Relaxed structures from a DFT study of a free-standing (001) film of 6 cation layers cut from polar orthorhombic (Pca21) ZrO2; polar axis c, 1×2 cell, with 2 × (OH⁻ added on the positive face and H⁺ added on the negative face) per 53 Å² cell

They can include metastable forms, forms that only their symmetry keeps from distorting, and reference structures, such as a clean host or a free molecule. Many lattices were held, and may come from another functional. Learned potentials proposed many of the starting structures, and made any amorphous part.

A film (4 H, 50 O and 24 Zr atoms), relaxed in r2SCAN+rVV10:
78
Lattice="5.0622 0 0 0 10.5463 0 0 0 30.6" pbc="T T F"
H 1.514 1.966 7.006
O 2.127 1.322 7.392
H 3.44 4.822 7.417
O 2.682 4.198 7.455
O 4.65 6.044 8.093
O 0.57 8.681 8.177
O 0.251 3.253 8.308
O 4.376 0.614 8.681
Zr 3.522 2.482 8.705
Zr 1.15 4.96 8.756
Zr 1.147 10.517 8.785
Zr 4.046 7.772 8.905
O 2.348 6.56 9.764
O 2.753 9.241 9.78
O 2.16 1.345 10.017
O 2.659 3.894 10.009
O 0.365 4.677 10.697
O 4.703 7.275 10.699
O 0.432 9.895 10.749
O 4.516 2.123 10.825
Zr 3.702 0.258 11.144
Zr 3.613 5.41 11.231
Zr 1.485 8.13 11.175
Zr 1.282 2.816 11.322
O 2.33 6.674 12.43
O 2.805 9.3 12.413
O 2.302 1.378 12.512
O 2.7 4.05 12.53
O 4.671 0.664 13.133
O 4.651 5.922 13.111
O 0.468 8.545 13.127
O 0.397 3.317 13.234
Zr 3.767 7.746 13.727
Zr 1.354 10.37 13.724
Zr 3.693 2.45 13.761
Zr 1.325 5.133 13.802
O 2.329 1.233 15.032
O 2.368 6.517 15.006
O 2.784 9.151 15.032
O 2.741 3.879 15.052
O 4.681 1.963 15.629
O 4.74 7.196 15.563
O 0.405 9.88 15.601
O 0.401 4.625 15.72
Zr 3.731 0.165 16.272
Zr 1.356 2.799 16.286
Zr 3.695 5.466 16.31
Zr 1.369 8.071 16.253
O 2.357 1.416 17.555
O 2.735 4.046 17.576
O 2.342 6.707 17.571
O 2.76 9.339 17.691
O 0.331 8.56 17.977
O 4.749 0.758 18.073
O 0.36 3.335 18.197
O 4.655 6.026 18.23
Zr 3.709 2.446 18.8
Zr 1.317 5.15 18.787
Zr 1.316 10.359 18.796
Zr 3.748 7.818 18.972
O 2.658 3.846 20.045
O 2.32 1.234 20.088
O 2.254 6.439 20.101
O 4.951 9.549 20.119
O 2.44 9.169 20.445
O 4.75 1.74 20.83
O 0.182 4.425 20.836
O 4.599 7.077 20.836
Zr 1.457 2.806 21.341
Zr 3.762 0.08 21.39
Zr 3.436 5.317 21.357
Zr 0.927 8.257 21.545
O 2.273 1.137 22.633
O 2.496 4.036 22.576
O 2.241 6.963 22.663
O 4.891 9.488 22.654
H 2.344 1.274 23.582
H 2.15 6.74 23.594

A film (4 H, 50 O and 24 Zr atoms), relaxed in r2SCAN+rVV10:
78
Lattice="5.0622 0 0 0 10.5463 0 0 0 31.1" pbc="T T F"
H 3.048 0.828 7.023
H 3.516 4.96 7.817
O 2.711 1.107 7.88
O 2.79 4.319 7.96
O 2.331 8.623 8.092
O 4.826 6.229 8.435
O 0.327 3.251 8.689
O 4.862 9.605 8.663
Zr 3.858 7.909 9.112
Zr 1.603 10.178 9.109
Zr 3.592 2.62 9.152
Zr 1.166 5.05 9.184
O 2.357 6.537 10.24
O 2.336 1.268 10.356
O 2.679 3.882 10.469
O 2.816 9.188 10.524
O 4.678 1.932 10.93
O 0.328 4.606 11.07
O 4.719 7.276 11.069
O 0.495 9.901 11.21
Zr 3.759 0.188 11.694
Zr 1.326 2.762 11.677
Zr 3.656 5.501 11.655
Zr 1.377 8.1 11.733
O 2.356 1.412 12.939
O 2.335 6.668 12.935
O 2.726 4.058 12.961
O 2.799 9.313 13.03
O 4.688 5.965 13.543
O 4.719 0.722 13.561
O 0.374 3.316 13.56
O 0.434 8.569 13.643
Zr 3.697 2.496 14.223
Zr 1.339 5.107 14.215
Zr 3.733 7.744 14.236
Zr 1.371 10.385 14.218
O 2.337 1.24 15.495
O 2.715 3.877 15.513
O 2.345 6.502 15.488
O 2.772 9.149 15.573
O 4.685 1.963 16.082
O 0.356 4.598 16.125
O 4.718 7.196 16.066
O 0.391 9.891 16.084
Zr 1.349 8.071 16.747
Zr 3.724 0.171 16.761
Zr 1.34 2.807 16.759
Zr 3.687 5.468 16.782
O 2.348 1.429 18.031
O 2.713 4.059 18.048
O 2.33 6.717 18.06
O 2.753 9.352 18.202
O 0.319 8.574 18.467
O 4.744 0.777 18.554
O 0.338 3.358 18.655
O 4.647 6.035 18.704
Zr 3.697 2.459 19.276
Zr 1.306 5.164 19.273
Zr 1.305 10.369 19.288
Zr 3.734 7.826 19.455
O 2.649 3.858 20.523
O 2.313 1.247 20.57
O 2.247 6.452 20.586
O 4.94 9.562 20.609
O 2.428 9.183 20.944
O 4.742 1.752 21.313
O 0.175 4.436 21.307
O 4.592 7.087 21.32
Zr 1.449 2.815 21.822
Zr 3.429 5.329 21.838
Zr 3.753 0.092 21.878
Zr 0.916 8.27 22.037
O 2.263 1.152 23.118
O 2.487 4.048 23.055
O 2.231 6.972 23.148
O 4.879 9.501 23.145
H 2.335 1.294 24.066
H 2.136 6.74 24.077

A film (4 H, 50 O and 24 Zr atoms), relaxed in r2SCAN+rVV10:
78
Lattice="5.0622 0 0 0 10.5463 0 0 0 30.6" pbc="T T F"
H 1.513 1.973 7.017
O 2.125 1.328 7.401
H 3.441 4.826 7.43
O 2.683 4.202 7.467
O 4.651 6.045 8.103
O 0.57 8.682 8.188
O 0.253 3.256 8.325
O 4.376 0.617 8.68
Zr 3.523 2.483 8.714
Zr 1.152 4.964 8.769
Zr 1.146 10.52 8.791
Zr 4.045 7.773 8.915
O 2.348 6.561 9.771
O 2.752 9.243 9.784
O 2.161 1.344 10.027
O 2.661 3.897 10.02
O 0.368 4.682 10.715
O 4.702 7.275 10.709
O 4.516 2.12 10.832
O 0.429 9.898 10.757
Zr 3.699 0.259 11.155
Zr 3.612 5.411 11.244
Zr 1.484 8.132 11.18
Zr 1.281 2.815 11.33
O 2.329 6.677 12.433
O 2.8 9.3 12.411
O 2.297 1.378 12.528
O 2.702 4.044 12.539
O 4.641 5.926 13.139
O 0.461 8.547 13.135
O 4.659 0.664 13.159
O 0.389 3.309 13.234
Zr 3.76 7.756 13.739
Zr 1.351 10.369 13.737
Zr 3.689 2.448 13.78
Zr 1.322 5.127 13.8
O 2.344 6.529 15.008
O 2.757 9.156 14.997
O 2.311 1.237 15.062
O 2.735 3.881 15.058
O 4.703 7.23 15.631
O 0.383 9.868 15.622
O 4.66 1.975 15.678
O 0.388 4.616 15.679
Zr 3.721 0.162 16.297
Zr 1.342 2.806 16.304
Zr 3.694 5.45 16.289
Zr 1.388 8.088 16.267
O 2.299 1.402 17.624
O 2.701 4.065 17.58
O 2.347 6.686 17.563
O 2.747 9.314 17.56
O 0.399 8.605 18.122
O 4.691 0.678 18.162
O 0.348 3.349 18.178
O 4.689 5.955 18.183
Zr 3.679 2.49 18.811
Zr 1.338 5.118 18.839
Zr 3.79 7.749 18.837
Zr 1.352 10.364 18.852
O 2.663 3.895 20.116
O 2.359 6.548 20.057
O 2.817 9.148 20.07
O 2.275 1.226 20.269
O 4.622 1.967 20.541
O 0.356 9.733 20.653
O 4.799 7.151 20.808
O 0.3 4.515 20.86
Zr 1.226 2.76 21.319
Zr 3.826 0.128 21.364
Zr 3.547 5.502 21.369
Zr 1.635 8.099 21.452
O 2.585 9.678 22.529
O 2.676 3.767 22.645
O 2.516 6.703 22.59
O 0.407 1.256 22.7
H 1.016 0.659 23.161
H 2.551 3.939 23.583
